Relaxed surfaces of TeMgO4 (P21/c)

Miller indices refer to the conventional cell with roughly a = 5.6 Å, b = 4.7 Å, c = 5.6 Å, beta = 112.8°. A slab's termination, or an adsorbate's site, needn't be the most stable one. Unless it was free, the lattice is the bulk crystal's, which may come from another functional.

A (11-1) slab with H added as an adsorbate (1 H, 6 Mg, 24 O and 6 Te atoms, net moment 1 μB), relaxed in r2SCAN with the first 12 atoms held:
37
Lattice="6.1692 0 0 3.0663 6.5857 0 0 0 23.5516" pbc="T T F"
O 6.011 6.27 5.922
O 0.141 0.095 6.051
O 4.46 2.125 6.9
O 1.625 2.018 7.034
O 7.87 4.472 7.004
Mg 7.658 6.579 7.049
Te 4.672 6.555 7.137
Te 3.059 3.262 7.326
Mg 6.168 3.3 7.287
O 4.505 4.535 7.378
O 2.935 0.066 8.473
O 0.071 0.117 8.578
O 3.007 3.132 9.214
O 6.305 3.359 9.326
O 7.797 5.241 10.415
Te 0.011 0.013 10.508
Mg 3.087 0.02 10.489
O 4.769 1.226 10.522
Mg 4.648 3.314 10.561
Te 7.686 3.301 10.571
O 4.485 5.386 10.575
O 1.449 1.363 10.67
O 2.982 3.241 11.687
O 6.271 3.445 11.921
O 3.209 0 12.509
O 9.188 6.505 12.526
Mg 3.146 3.282 13.624
O 4.755 1.988 13.677
Te 4.575 0.036 13.767
Mg 1.669 0.004 13.91
O 1.548 2.087 13.911
Te 6.25 3.328 13.913
O 4.717 4.51 13.915
O 7.783 4.652 13.881
O 6.112 0.052 15.041
O 3.348 0.112 15.123
H 8.855 6.351 15.901

A (11-1) slab with H added as an adsorbate (1 H, 6 Mg, 24 O and 6 Te atoms, net moment 1 μB), relaxed in r2SCAN with the first 12 atoms held:
37
Lattice="6.1692 0 0 3.0663 6.5857 0 0 0 23.5516" pbc="T T F"
O 6.011 6.27 5.922
O 0.141 0.095 6.051
O 4.46 2.125 6.9
O 1.625 2.018 7.034
O 7.87 4.472 7.004
Mg 7.658 6.579 7.049
Te 4.672 6.555 7.137
Te 3.059 3.262 7.326
Mg 6.168 3.3 7.287
O 4.505 4.535 7.378
O 2.935 0.066 8.473
O 0.071 0.117 8.578
O 3.003 3.146 9.217
O 6.286 3.366 9.334
O 7.779 5.241 10.406
Mg 3.089 0.031 10.507
Te 6.17 0.027 10.511
O 4.751 1.243 10.464
Mg 4.628 3.309 10.563
Te 7.685 3.314 10.551
O 4.486 5.389 10.576
O 1.456 1.384 10.655
O 2.947 3.26 11.713
O 6.28 3.405 11.958
O 3.257 0.024 12.546
O 9.167 6.57 12.458
Mg 3.102 3.474 13.624
O 4.664 2.124 13.655
Mg 1.583 0.017 13.813
Te 4.574 0.139 13.888
Te 6.124 3.457 13.909
O 4.67 4.623 13.926
O 7.677 4.691 13.964
O 1.698 2.11 14.154
O 6.063 0.149 14.961
O 3.202 0.259 15.12
H 1.757 1.88 15.097

A (11-1) slab with H added as an adsorbate (1 H, 6 Mg, 24 O and 6 Te atoms, net moment 1 μB), relaxed in r2SCAN with the first 12 atoms held:
37
Lattice="6.1692 0 0 3.0663 6.5857 0 0 0 23.5516" pbc="T T F"
O 6.011 6.27 5.922
O 0.141 0.095 6.051
O 4.46 2.125 6.9
O 1.625 2.018 7.034
O 7.87 4.472 7.004
Mg 7.658 6.579 7.049
Te 4.672 6.555 7.137
Te 3.059 3.262 7.326
Mg 6.168 3.3 7.287
O 4.505 4.535 7.378
O 2.935 0.066 8.473
O 0.071 0.117 8.578
O 3.002 3.121 9.214
O 6.295 3.335 9.329
O 7.783 5.222 10.364
Te 0.005 0 10.515
Mg 3.095 0.008 10.507
O 4.759 1.222 10.5
Mg 4.635 3.296 10.534
O 4.501 5.376 10.545
Te 7.687 3.301 10.556
O 1.454 1.372 10.695
O 2.976 3.277 11.691
O 6.237 3.455 11.944
O 3.005 6.455 12.458
O 6.337 6.488 12.553
O 4.73 2.007 13.642
Mg 3.129 3.24 13.62
Mg 1.611 0.032 13.831
O 1.597 2.01 13.815
Te 6.321 3.172 13.88
Te 7.661 6.561 13.898
O 7.755 4.547 13.974
O 4.574 4.539 14.214
O 6.088 0.024 14.978
O 3.237 0.09 15.121
H 4.575 4.731 15.167

A (11-1) slab with H added as an adsorbate (1 H, 6 Mg, 24 O and 6 Te atoms, net moment 1 μB), relaxed in r2SCAN with the first 12 atoms held:
37
Lattice="6.1692 0 0 3.0663 6.5857 0 0 0 23.5516" pbc="T T F"
O 6.011 6.27 5.922
O 0.141 0.095 6.051
O 4.46 2.125 6.9
O 1.625 2.018 7.034
O 7.87 4.472 7.004
Mg 7.658 6.579 7.049
Te 4.672 6.555 7.137
Te 3.059 3.262 7.326
Mg 6.168 3.3 7.287
O 4.505 4.535 7.378
O 2.935 0.066 8.473
O 0.071 0.117 8.578
O 3.004 3.144 9.216
O 6.301 3.322 9.327
O 7.773 5.237 10.418
Te 0.015 0.002 10.496
Mg 3.09 0.014 10.531
O 4.769 1.215 10.534
Mg 4.641 3.302 10.561
Te 7.678 3.293 10.576
O 4.495 5.375 10.562
O 1.468 1.352 10.678
O 2.973 3.268 11.695
O 6.255 3.422 11.927
O 3.04 6.485 12.472
O 6.296 6.578 12.66
Mg 3.118 3.311 13.635
O 4.688 1.988 13.688
Te 4.691 0.022 13.808
O 1.538 2.073 13.896
Te 6.222 3.298 13.923
O 4.72 4.51 13.946
O 7.736 4.635 13.936
Mg 4.639 6.584 13.939
O 6.035 0.043 15.051
O 3.268 0.126 15.195
H 3.635 0.046 16.08

A (11-1) slab (6 Mg, 24 O and 6 Te atoms), relaxed in r2SCAN with the first 12 atoms held:
36
Lattice="6.1692 0 0 3.0663 6.5857 0 0 0 23.5516" pbc="T T F"
O 6.011 6.27 5.922
O 0.141 0.095 6.051
O 4.46 2.125 6.9
O 1.625 2.018 7.034
O 7.87 4.472 7.004
Mg 7.658 6.579 7.049
Te 4.672 6.555 7.137
Te 3.059 3.262 7.326
Mg 6.168 3.3 7.287
O 4.505 4.535 7.378
O 2.935 0.066 8.473
O 0.071 0.117 8.578
O 3.017 3.126 9.22
O 6.304 3.309 9.3
O 7.766 5.223 10.365
Mg 3.079 0.003 10.527
Te 6.163 0.004 10.527
O 4.747 1.227 10.502
Mg 4.613 3.297 10.526
Te 7.697 3.296 10.527
O 4.475 5.366 10.552
O 1.459 1.369 10.69
O 2.921 3.282 11.754
O 6.208 3.462 11.834
O 9.153 6.48 12.476
O 6.289 6.534 12.583
O 4.719 2.059 13.688
Te 6.166 3.33 13.729
Mg 3.056 3.298 13.764
Te 4.553 0.037 13.918
Mg 1.567 0.015 14.005
O 7.6 4.575 14.01
O 1.355 2.122 14.062
O 4.765 4.469 14.149
O 9.084 6.493 15.003
O 3.214 0.314 15.135
